Relaxed structures: P63mc CdS(10-10) on R-3m LaSb5O12(10-11)

3 cells of CdS(10-10) on 2 of LaSb5O12(10-11), with [0001] along [01-1-1]; the film is strained by +4.2% and −2.7% in the plane and −0.7% along its normal. The learned potential PET-MAD placed the film on the substrate, for up to three pairs of terminations. DFT then relaxed up to 6 Å on each side of the interface, with the rest of the substrate held and the rest of the film rigid, and the same atoms of each slab alone.

The strained slab of P63mc CdS(10-10) alone (36 Cd and 36 S atoms), relaxed in r2SCAN+rVV10:
72
Lattice="3.0515 6.1866 0 -10.7449 6.1866 0 0 0 33.6" pbc="T T F"
S 0.164 3.802 7.163
S -3.419 5.864 7.164
S -7 7.927 7.163
Cd 1.147 5.874 7.905
Cd -2.435 7.936 7.906
Cd -6.017 9.999 7.905
Cd -1.988 4.209 8.382
Cd -5.572 6.272 8.383
Cd -9.153 8.334 8.382
S -3.059 1.823 8.515
S -6.643 3.886 8.515
S -10.223 5.948 8.516
S -1.518 4.949 10.832
S -5.098 7.012 10.833
S -8.682 9.072 10.833
Cd -0.442 7.262 10.93
Cd -4.022 9.325 10.928
Cd -7.605 11.386 10.93
S -1.236 0.864 12.046
S -4.817 2.926 12.046
Cd -0.148 3.177 12.04
S -8.399 4.988 12.046
Cd -3.73 5.239 12.04
Cd -7.312 7.301 12.04
S 0.29 3.958 14.419
S -3.292 6.02 14.419
Cd 1.377 6.27 14.425
S -6.874 8.082 14.419
Cd -2.204 8.332 14.425
Cd -5.786 10.395 14.425
S -3.026 1.895 15.613
S -6.608 3.957 15.613
Cd -1.939 4.208 15.607
S -10.19 6.019 15.613
Cd -5.521 6.27 15.607
Cd -9.102 8.332 15.607
S -1.501 4.989 17.986
S -5.083 7.051 17.986
Cd -0.413 7.301 17.992
S -8.665 9.113 17.986
Cd -3.995 9.363 17.992
Cd -7.577 11.426 17.992
S -1.236 0.864 19.18
S -4.817 2.926 19.18
Cd -0.148 3.177 19.174
S -8.399 4.988 19.18
Cd -3.73 5.239 19.174
Cd -7.312 7.301 19.174
S 0.29 3.958 21.553
S -3.292 6.02 21.553
Cd 1.377 6.27 21.559
S -6.874 8.082 21.553
Cd -2.204 8.332 21.559
Cd -5.786 10.395 21.559
Cd -1.968 4.169 22.668
Cd -5.55 6.231 22.668
Cd -9.132 8.293 22.668
S -3.044 1.856 22.771
S -6.626 3.918 22.771
S -10.208 5.98 22.771
S -1.535 4.913 25.084
S -5.117 6.975 25.084
S -8.699 9.038 25.084
Cd -0.467 7.3 25.216
Cd -4.048 9.363 25.216
Cd -7.63 11.425 25.216
Cd -0.382 2.774 25.695
Cd -3.964 4.837 25.695
Cd -7.545 6.899 25.695
S 1.685 6.889 26.437
S -1.897 8.951 26.437
S -5.479 11.013 26.437
